Relaxed structures from a DFT study of an ordered monolayer of the alkyne C6H10 (R-C≡CH → RCC* + ½ H2, R = butyl) on bare Ru(0001)

They can include metastable forms, forms that only their symmetry keeps from distorting, and reference structures, such as a clean host or a free molecule. Many lattices were held, and may come from another functional. Learned potentials proposed many of the starting structures, and made any amorphous part.

A slab (6 C, 9 H and 12 Ru atoms), relaxed in rev-vdW-DF2 with the first 6 atoms held:
27
Lattice="-4.0455 -2.3357 0 0 -4.6713 0 0 0 30" pbc="T T F"
Ru -2.697 -3.114 1
Ru 0 -3.114 1
Ru -1.349 -0.779 1
Ru -1.349 -3.893 3.126
Ru -2.697 -1.557 3.126
Ru 0 -1.557 3.126
Ru -4.027 -5.46 5.216
Ru -2.679 -3.115 5.278
Ru -1.339 -0.794 5.277
Ru -1.36 -3.899 7.352
Ru 0 -1.543 7.353
Ru -2.631 -1.595 7.525
C -4.039 -5.453 8.656
C -1.151 -2.453 9.067
C -1.632 -2.192 10.473
H -2.648 -2.617 10.573
H -1.766 -1.101 10.595
H -3.765 -4.626 11.495
H -0.596 -3.827 11.453
C -0.729 -2.735 11.583
H -2.329 -2.884 13.023
C -1.317 -2.44 12.964
H -1.464 -1.348 13.066
H -3.507 -4.827 14.115
H -0.321 -4.046 14.06
C -0.463 -2.954 14.122
H -0.928 -2.73 15.095

A slab (6 C, 9 H and 12 Ru atoms), relaxed in rev-vdW-DF2 with the first 6 atoms held:
27
Lattice="-4.0455 -2.3357 0 0 -4.6713 0 0 0 30" pbc="T T F"
Ru -2.697 -3.114 1
Ru 0 -3.114 1
Ru -1.349 -0.779 1
Ru -1.349 -3.893 3.126
Ru -2.697 -1.557 3.126
Ru 0 -1.557 3.126
Ru -2.678 -3.125 5.216
Ru -4.036 -5.466 5.276
Ru -1.329 -0.779 5.278
Ru -0.007 -1.562 7.349
Ru -2.695 -6.213 7.354
Ru -1.28 -3.93 7.528
C -2.689 -3.11 8.657
C -3.861 -2.47 9.066
H -1.331 -5.004 10.547
C -0.313 -4.579 10.472
H -0.447 -3.49 10.621
H -3.284 -3.894 11.381
C -3.476 -2.822 11.58
H -2.487 -2.325 11.565
H -1.052 -0.864 12.944
C -0.09 -0.319 12.95
H -0.352 -3.926 13.1
H -2.96 -4.187 13.972
C -3.276 -3.141 14.116
H -2.361 -2.533 14.22
H -3.823 -3.087 15.07

A slab (12 C, 18 H and 28 Ru atoms), relaxed in rev-vdW-DF2 with the first 14 atoms held:
58
Lattice="-9.4395 2.3357 0 0 -4.6713 0 0 0 30" pbc="T T F"
Ru -5.394 -3.114 1
Ru -2.697 -3.114 1
Ru 0 -3.114 1
Ru -6.742 -0.779 1
Ru -4.045 -0.779 1
Ru -1.349 -0.779 1
Ru -8.091 1.557 1
Ru -1.349 -3.893 3.126
Ru -8.091 -1.557 3.126
Ru -5.394 -1.557 3.126
Ru -2.697 -1.557 3.126
Ru 0 -1.557 3.126
Ru -6.742 0.779 3.126
Ru -4.045 0.779 3.126
Ru -4.034 -0.785 5.241
Ru -8.076 1.543 5.245
Ru -5.388 -3.123 5.269
Ru -2.692 -3.124 5.255
Ru -9.432 -0.782 5.251
Ru -6.729 -0.777 5.266
Ru -1.341 -0.791 5.269
Ru -1.323 -3.86 7.342
Ru -2.667 -1.607 7.381
Ru -0.066 -1.564 7.377
Ru -8.122 -1.525 7.367
Ru -5.421 -1.523 7.383
Ru -6.731 0.775 7.445
Ru -4.074 0.79 7.372
C -3.875 -0.884 8.708
C -8.047 1.533 8.719
C -9.21 2.175 9.041
C -4.963 -0.191 9.133
H -1.485 -3.912 9.932
C -0.576 -4.459 10.253
H -5.841 1.232 10.438
C -5.468 0.196 10.49
H -0.947 -0.728 10.709
H -6.35 -0.429 10.727
H -8.778 -0.429 10.795
H -3.563 -1.827 11.007
C -9.267 -1.284 11.299
H -3.517 0.653 11.304
H -7.445 -2.444 11.435
C -4.408 0.067 11.593
C -3.996 -1.363 11.912
H -0.579 -3.193 11.991
C -8.245 -2.084 12.107
H -4.9 -1.946 12.161
H -4.808 0.538 12.511
H -8.736 1.68 12.507
H -2.078 -0.877 12.838
H -7.133 -0.376 12.905
C -2.999 -1.441 13.067
H -2.71 -2.482 13.286
C -7.646 -1.283 13.264
H -6.916 -1.88 13.833
H -8.433 -0.96 13.966
H -3.427 -1.012 13.989

A slab (12 C, 18 H and 28 Ru atoms), relaxed in rev-vdW-DF2 with the first 14 atoms held:
58
Lattice="-9.4395 2.3357 0 0 -4.6713 0 0 0 30" pbc="T T F"
Ru -5.394 -3.114 1
Ru -2.697 -3.114 1
Ru 0 -3.114 1
Ru -6.742 -0.779 1
Ru -4.045 -0.779 1
Ru -1.349 -0.779 1
Ru -8.091 1.557 1
Ru -1.349 -3.893 3.126
Ru -8.091 -1.557 3.126
Ru -5.394 -1.557 3.126
Ru -2.697 -1.557 3.126
Ru 0 -1.557 3.126
Ru -6.742 0.779 3.126
Ru -4.045 0.779 3.126
Ru -2.706 -3.109 5.227
Ru -9.433 -0.769 5.246
Ru -6.736 -0.79 5.24
Ru -8.1 1.55 5.234
Ru -5.396 -3.1 5.276
Ru -4.034 -0.781 5.306
Ru -1.369 -0.785 5.292
Ru -1.274 -3.936 7.335
Ru -9.413 0.8 7.32
Ru -8.149 -1.608 7.354
Ru -5.404 -1.509 7.43
Ru -6.734 0.781 7.374
Ru -4.096 0.781 7.383
Ru -2.68 -1.454 7.567
C -2.673 -3.145 8.622
C -7.023 -0.905 8.74
C -2.449 0.209 9.065
C -5.973 -0.179 9.173
H -0.624 -1.649 10.024
C -2.186 -0.221 10.49
H -0.018 -0.06 10.529
C -5.531 0.283 10.52
H -4.574 0.82 10.454
C -0.798 -0.816 10.74
H -2.935 -0.977 10.777
H -6.274 1.032 10.854
H -2.325 -4.021 11.159
H -4.748 -1.622 11.198
H -6.431 -1.337 11.645
C -5.445 -0.843 11.558
H -8.487 -0.374 11.713
C -0.674 -1.343 12.17
H -1.456 -2.11 12.337
H -7.959 1.179 12.405
C -8.738 0.4 12.459
H -4.047 0.233 12.802
H -0.892 -0.527 12.886
C -5 -0.316 12.922
H -5.735 0.43 13.274
H -8.686 -0.059 13.46
H -4.058 -2.135 13.671
C -4.827 -1.407 13.976
H -5.767 -1.961 14.135
H -4.522 -0.982 14.944

A slab (12 C, 18 H and 28 Ru atoms), relaxed in rev-vdW-DF2 with the first 14 atoms held:
58
Lattice="-9.4395 2.3357 0 0 -4.6713 0 0 0 30" pbc="T T F"
Ru -5.394 -3.114 1
Ru -2.697 -3.114 1
Ru 0 -3.114 1
Ru -6.742 -0.779 1
Ru -4.045 -0.779 1
Ru -1.349 -0.779 1
Ru -8.091 1.557 1
Ru -1.349 -3.893 3.126
Ru -8.091 -1.557 3.126
Ru -5.394 -1.557 3.126
Ru -2.697 -1.557 3.126
Ru 0 -1.557 3.126
Ru -6.742 0.779 3.126
Ru -4.045 0.779 3.126
Ru -5.405 -3.131 5.228
Ru -0.016 -3.126 5.235
Ru -2.7 -3.13 5.279
Ru -6.755 -0.772 5.279
Ru -4.057 -0.781 5.255
Ru -1.363 -0.778 5.26
Ru -8.091 1.537 5.285
Ru -0.001 -1.533 7.346
Ru -1.369 -3.941 7.416
Ru -8.035 -1.572 7.364
Ru -5.366 -1.556 7.359
Ru -2.739 -1.532 7.355
Ru -3.974 0.758 7.385
Ru -6.817 0.739 7.546
C -0.02 -3.166 8.627
C -5.411 -3.158 8.699
C -4.267 -2.473 9.034
C -8.375 -0.055 9.061
H -2.764 -1.347 10.072
C -3.572 -2.067 10.3
H -2.26 -3.772 10.424
C -8.115 0.309 10.504
H -7.967 1.402 10.569
H -5.99 -0.001 10.713
H -6.947 -1.475 10.917
H -4.302 -1.523 10.927
C -2.969 -3.236 11.084
H -9.031 0.071 11.077
C -6.922 -0.395 11.159
H -3.764 0.715 11.349
H -1.538 -1.949 12.043
C -2.245 -2.744 12.338
H -0.748 -4.327 12.424
C -6.929 -0.198 12.677
H -6.981 0.883 12.902
H -2.972 -2.265 13.019
C -1.491 -3.844 13.082
H -5.619 -1.882 13.144
H -7.855 -0.638 13.089
H -4.781 -0.315 13.067
C -5.716 -0.808 13.379
H -2.176 0.044 13.442
H -0.957 -3.439 13.956
H -5.793 -0.713 14.474

A slab (6 C, 9 H and 16 Ru atoms), relaxed in rev-vdW-DF2 with the first 8 atoms held:
31
Lattice="2.697 4.6713 0 -2.697 4.6713 0 0 0 30" pbc="T T F"
Ru 0 1.557 1
Ru -1.348 3.893 1
Ru 1.348 3.893 1
Ru 0 6.228 1
Ru 0 3.114 3.126
Ru -1.349 5.45 3.126
Ru 1.348 5.45 3.126
Ru 0 7.786 3.126
Ru 1.335 3.885 5.235
Ru -0.007 1.542 5.281
Ru -1.366 3.895 5.283
Ru -0.003 6.225 5.251
Ru -0.055 3.078 7.351
Ru 1.445 5.402 7.379
Ru -1.327 5.46 7.409
Ru 0.012 7.881 7.379
C -0.01 6.201 8.665
C 1.135 6.906 9
H -0.264 3.434 10.225
H 0.518 1.04 10.332
C -0.976 2.595 10.339
C -0.261 1.421 11.019
H 0.897 7.638 10.98
H 1.721 5.261 11.177
H 1.021 2.717 12.174
C 0.378 1.832 12.347
H -0.664 5.087 12.301
C -1.486 5.386 12.972
H -0.408 2.158 13.053
H -2.101 4.49 13.164
H -1.043 5.698 13.931

A slab (6 C, 9 H and 16 Ru atoms), relaxed in rev-vdW-DF2 with the first 8 atoms held:
31
Lattice="-5.394 0 0 0 -4.6713 0 0 0 30" pbc="T T F"
Ru -2.697 -3.114 1
Ru 0 -3.114 1
Ru -4.045 -0.779 1
Ru -1.349 -0.779 1
Ru -4.045 -3.893 3.126
Ru -1.349 -3.893 3.126
Ru -2.697 -1.557 3.126
Ru 0 -1.557 3.126
Ru -2.709 -3.113 5.248
Ru -1.354 -0.792 5.236
Ru -0.005 -3.119 5.255
Ru -4.045 -0.79 5.279
Ru -4.081 -3.858 7.35
Ru -1.33 -3.873 7.342
Ru -5.292 -1.563 7.403
Ru -2.697 -1.6 7.398
C -1.413 -0.857 8.672
C -0.323 -0.113 9.052
H -4.416 -3.56 10.247
C -5.28 -4.232 10.38
H -3.388 -1.687 10.441
H -0.725 -3.59 10.716
H -2.828 -0.291 11.349
H -0.295 -1.427 11.415
C -3.532 -1.144 11.392
C -4.958 -0.601 11.467
H -2.166 -2.458 12.487
H -5.107 -0.121 12.454
C -3.18 -2.036 12.582
H -3.884 -2.879 12.676
H -3.217 -1.469 13.527

A slab (6 C, 9 H and 16 Ru atoms), relaxed in rev-vdW-DF2 with the first 8 atoms held:
31
Lattice="2.697 4.6713 0 -2.697 4.6713 0 0 0 30" pbc="T T F"
Ru 0 1.557 1
Ru -1.348 3.893 1
Ru 1.348 3.893 1
Ru 0 6.228 1
Ru 0 3.114 3.126
Ru -1.349 5.45 3.126
Ru 1.348 5.45 3.126
Ru 0 7.786 3.126
Ru -0.013 6.223 5.235
Ru -0.018 1.559 5.282
Ru -1.358 3.876 5.282
Ru 1.344 3.889 5.251
Ru -1.4 5.417 7.348
Ru 0.016 3.122 7.412
Ru 1.359 5.54 7.375
Ru 0.097 7.74 7.386
C 1.326 3.863 8.674
C 2.48 4.561 8.994
H -1.525 5.714 10.176
C -2.365 5.008 10.322
H 1.419 6.427 10.558
H -1.943 4.126 10.842
C 1.938 5.668 11.177
H 1.176 4.906 11.433
H 0.474 2.471 12.156
C -0.212 1.652 12.445
H 0.733 7.579 12.799
H 0.4 0.923 13.009
C 1.373 6.865 13.345
H 0.722 6.049 13.7
H -0.92 2.711 14.228
